Relaxed surfaces of Fe8Si (I4/mmm)

Miller indices refer to the conventional cell with roughly a = 8.5 Å, c = 2.8 Å. A slab's termination, or an adsorbate's site, needn't be the most stable one. Unless it was free, the lattice is the bulk crystal's, which may come from another functional.

A (301) slab (48 Fe and 6 Si atoms, net moment 125.7 μB), relaxed in r2SCAN:
54
Lattice="7.4151 0 0 2.6453 6.9272 0 0 0 24.3329" pbc="T T F"
Si 3.492 2.404 6.969
Fe 0.037 0.025 7.125
Fe 2.503 0.103 7.149
Fe 4.97 0.112 7.06
Fe 0.989 2.302 7.149
Fe 5.947 2.404 7.086
Fe 1.878 4.603 7.06
Fe 4.367 4.698 7.086
Fe 6.824 4.699 7.157
Fe 4.171 1.205 9.088
Fe 6.648 1.177 9.094
Fe 2.613 3.467 9.088
Fe 5.081 3.499 9.109
Fe 7.571 3.458 9.131
Fe 3.471 5.791 9.094
Fe 5.931 5.839 9.131
Fe 8.427 5.802 9.092
Si 1.708 1.176 9.228
Si 0.007 0.005 11.113
Fe 3.323 2.288 11.145
Fe 5.816 2.267 11.143
Fe 4.193 4.625 11.143
Fe 8.272 2.308 11.184
Fe 6.696 4.611 11.16
Fe 9.152 4.633 11.151
Fe 5.107 6.904 11.184
Fe 7.593 6.897 11.151
Fe 7.44 3.405 13.149
Fe 5.835 5.736 13.149
Fe 1.601 1.102 13.173
Fe 4.104 1.088 13.19
Fe 6.56 1.08 13.182
Fe 2.481 3.446 13.19
Fe 4.973 3.424 13.188
Fe 3.349 5.743 13.182
Si 8.289 5.708 13.22
Si 6.589 4.537 15.105
Fe 3.216 2.214 15.224
Fe 5.683 2.246 15.245
Fe 8.141 2.255 15.202
Fe 4.126 4.508 15.245
Fe 9.064 4.536 15.239
Fe 5.011 6.801 15.202
Fe 7.471 6.849 15.239
Fe 9.93 6.838 15.241
Fe 1.472 1.014 17.176
Fe 3.93 1.015 17.247
Fe 2.35 3.309 17.247
Fe 7.308 3.411 17.184
Fe 5.794 5.61 17.184
Fe 8.26 5.688 17.208
Fe 6.419 1.11 17.273
Fe 3.327 5.601 17.273
Si 4.805 3.309 17.364

A (101) slab (32 Fe and 4 Si atoms, net moment 85.9 μB), relaxed in r2SCAN:
36
Lattice="6.1276 0 0 0.3557 6.1173 0 0 0 24.3576" pbc="T T F"
Fe 4.647 4.384 7.15
Fe 2.368 0.267 7.205
Fe 0.404 2.349 7.205
Si 0.006 0.006 7.863
Fe 4.216 2.034 7.978
Fe 2.275 4.091 7.978
Fe 6.13 3.887 8.922
Fe 4.237 5.894 8.922
Fe 1.918 1.809 8.968
Fe 5.764 1.563 9.838
Fe 1.895 5.664 9.838
Fe 3.851 3.633 9.852
Fe 3.512 1.348 10.803
Fe 1.55 3.428 10.803
Si 5.773 5.447 10.785
Fe 1.201 1.134 11.697
Fe 5.405 3.189 11.704
Fe 3.497 5.211 11.704
Fe 5.071 0.915 12.653
Fe 3.148 2.97 12.661
Fe 1.208 5.01 12.653
Fe 2.799 0.676 13.554
Fe 0.837 2.755 13.554
Si 5.059 4.774 13.573
Fe 0.499 0.47 14.506
Fe 4.713 2.541 14.519
Fe 2.81 4.557 14.519
Fe 4.346 0.216 15.436
Fe 2.431 2.294 15.39
Fe 0.468 4.327 15.436
Fe 2.074 0.012 16.38
Fe 0.133 2.07 16.38
Si 4.343 4.098 16.494
Fe 3.945 1.755 17.153
Fe 1.981 3.836 17.153
Fe 6.186 5.837 17.208
